Relaxed surfaces of La2NiPt (Amm2)

Miller indices refer to the conventional cell with roughly a = 4.5 Å, b = 4.0 Å, c = 10.9 Å. A slab's termination, or an adsorbate's site, needn't be the most stable one. Unless it was free, the lattice is the bulk crystal's, which may come from another functional.

A (010) slab (8 La, 4 Ni and 4 Pt atoms), relaxed in RPBE with the first 8 atoms held:
16
Lattice="4.5319 0 0 0 11.1022 0 0 0 21.6569" pbc="T T F"
La 2.266 2.535 9.826
La 0 5.547 9.826
Ni 0 8.662 9.826
Pt 2.266 10.493 9.826
Ni 0 3.111 11.831
Pt 2.266 4.942 11.831
La 2.266 8.086 11.831
La 0 11.098 11.831
La 0 0.162 8.01
Pt 2.266 4.961 8.016
La 2.266 7.938 8.017
Ni 0 3.123 8.143
Ni 0 8.674 13.514
La 2.266 2.387 13.64
La 0 5.713 13.647
Pt 2.266 10.512 13.641

A (010) slab (8 La, 4 Ni and 4 Pt atoms), relaxed in RPBE with the first 8 atoms held:
16
Lattice="4.5319 0 0 0 11.1022 0 0 0 21.6569" pbc="T T F"
La 0 0.162 6.76
Pt 2.266 4.961 6.766
La 2.266 7.938 6.767
Ni 0 3.123 6.893
La 2.266 2.535 8.576
La 0 5.547 8.576
Ni 0 8.662 8.576
Pt 2.266 10.493 8.576
La 0 0.005 10.647
La 2.266 8.059 10.617
Ni 0 3.168 10.995
Pt 2.266 4.847 10.959
Ni 0 8.711 12.314
Pt 2.266 10.435 12.448
La 2.266 2.301 12.633
La 0 5.766 12.611

A (010) slab with S added as an adsorbate (16 La, 8 Ni, 8 Pt and 1 S atoms), relaxed in RPBE with the first 16 atoms held:
33
Lattice="9.0639 0 0 0 11.1022 0 0 0 21.6569" pbc="T T F"
La 0 0.162 6.76
La 4.532 0.162 6.76
Pt 2.266 4.961 6.766
Pt 6.798 4.961 6.766
La 2.266 7.938 6.767
La 6.798 7.938 6.767
Ni 0 3.123 6.893
Ni 4.532 3.123 6.893
La 2.266 2.535 8.576
La 6.798 2.535 8.576
La 0 5.547 8.576
La 4.532 5.547 8.576
Ni 0 8.662 8.576
Ni 4.532 8.662 8.576
Pt 2.266 10.493 8.576
Pt 6.798 10.493 8.576
La 2.267 8.079 10.616
La 6.797 8.079 10.616
La 0 11.098 10.594
La 4.532 0.061 10.69
Ni 0 3.14 10.772
Pt 2.279 4.827 10.938
Pt 6.785 4.827 10.938
Ni 4.532 3.291 11.049
Ni 0 8.849 12.308
Ni 4.532 8.758 12.3
Pt 2.261 10.445 12.458
Pt 6.803 10.445 12.458
La 0 5.672 12.633
La 4.532 5.759 12.603
La 2.085 2.29 12.791
La 6.979 2.29 12.791
S 0 3.442 14.37

A (010) slab with S added as an adsorbate (16 La, 8 Ni, 8 Pt and 1 S atoms), relaxed in RPBE with the first 16 atoms held:
33
Lattice="9.0639 0 0 0 11.1022 0 0 0 21.6569" pbc="T T F"
La 0 0.162 6.76
La 4.532 0.162 6.76
Pt 2.266 4.961 6.766
Pt 6.798 4.961 6.766
La 2.266 7.938 6.767
La 6.798 7.938 6.767
Ni 0 3.123 6.893
Ni 4.532 3.123 6.893
La 2.266 2.535 8.576
La 6.798 2.535 8.576
La 0 5.547 8.576
La 4.532 5.547 8.576
Ni 0 8.662 8.576
Ni 4.532 8.662 8.576
Pt 2.266 10.493 8.576
Pt 6.798 10.493 8.576
La 6.798 8.081 10.568
La 4.535 11.09 10.648
La 9.062 11.089 10.649
La 2.266 7.996 10.671
Pt 6.798 4.863 10.751
Ni 0.025 3.183 10.959
Ni 4.507 3.182 10.96
Pt 2.266 4.808 11.033
Ni 4.551 8.74 12.316
Ni 9.046 8.738 12.315
Pt 2.267 10.419 12.447
Pt 6.799 10.382 12.451
La 2.266 2.287 12.626
La 6.798 2.382 12.672
La 4.712 5.74 12.735
La 8.886 5.739 12.735
S 6.799 4.644 14.375
